Relaxed structures: Cu(111) on N-ended TaN(10−12) (tungsten carbide structure)

The metal film is strained to fit the substrate, and the learned potential PET-MAD placed it. DFT then relaxed the substrate's upper half and the film's two nearest planes, with the rest of the film rigid.

The substrate's slab alone (21 N and 21 Ta atoms), relaxed in r2SCAN+rVV10:
42
Lattice="6.5292 0 0 2.5851 7.8549 0 0 0 27.0444" pbc="T T F"
Ta 0.107 0.052 5.5
Ta 5.322 2.67 5.5
Ta 4.007 5.289 5.5
N 0.755 2.019 6.297
N 5.97 4.637 6.297
N 4.655 7.255 6.297
Ta 4.038 0.389 6.587
Ta 2.724 3.007 6.587
Ta 7.938 5.625 6.587
N 4.684 2.351 7.479
N 3.369 4.969 7.479
N 8.583 7.588 7.479
Ta 1.413 0.71 7.897
Ta 6.628 3.328 7.897
Ta 5.313 5.946 7.897
N 3.362 0.049 8.696
N 2.048 2.667 8.696
N 7.262 5.286 8.696
Ta 5.303 1.024 9.161
Ta 3.988 3.642 9.161
Ta 2.674 6.26 9.161
N 0.714 0.358 10.014
N 5.928 2.977 10.014
N 4.614 5.595 10.014
Ta 2.658 1.335 10.378
Ta 1.343 3.953 10.378
Ta 6.557 6.572 10.378
N 4.597 0.67 11.142
N 3.283 3.288 11.142
N 1.968 5.907 11.142
Ta 6.596 1.674 11.765
Ta 5.281 4.292 11.765
Ta 3.966 6.91 11.765
N 1.99 1 12.373
N 7.205 3.619 12.373
N 5.89 6.237 12.373
Ta 3.858 1.939 12.884
Ta 2.544 4.557 12.884
Ta 7.758 7.175 12.884
N 5.384 1.066 13.646
N 4.069 3.684 13.646
N 2.755 6.302 13.646

The strained film alone (40 Cu atoms), relaxed in r2SCAN+rVV10:
40
Lattice="6.5292 0 0 2.5851 7.8549 0 0 0 27.0444" pbc="T T F"
Cu 4.26 0.499 15.674
Cu 1.907 1.284 15.674
Cu 6.083 2.07 15.674
Cu 3.73 2.855 15.674
Cu 1.377 3.641 15.674
Cu 5.553 4.426 15.674
Cu 3.2 5.212 15.674
Cu 7.376 5.997 15.674
Cu 5.023 6.783 15.674
Cu 2.669 7.568 15.674
Cu 5.647 0.736 17.767
Cu 3.293 1.522 17.767
Cu 0.94 2.307 17.767
Cu 5.116 3.092 17.767
Cu 2.763 3.878 17.767
Cu 6.939 4.663 17.767
Cu 4.586 5.449 17.767
Cu 2.233 6.234 17.767
Cu 6.409 7.02 17.767
Cu 4.056 7.805 17.767
Cu 2.859 0.191 19.862
Cu 0.506 0.976 19.862
Cu 4.682 1.762 19.862
Cu 2.329 2.547 19.862
Cu 6.505 3.333 19.862
Cu 4.152 4.118 19.862
Cu 1.799 4.904 19.862
Cu 5.975 5.689 19.862
Cu 3.622 6.475 19.862
Cu 7.798 7.26 19.862
Cu 4.251 0.453 21.918
Cu 1.898 1.238 21.918
Cu 6.074 2.024 21.918
Cu 3.721 2.809 21.918
Cu 1.368 3.595 21.918
Cu 5.544 4.38 21.918
Cu 3.191 5.165 21.918
Cu 7.367 5.951 21.918
Cu 5.014 6.737 21.918
Cu 2.66 7.522 21.918
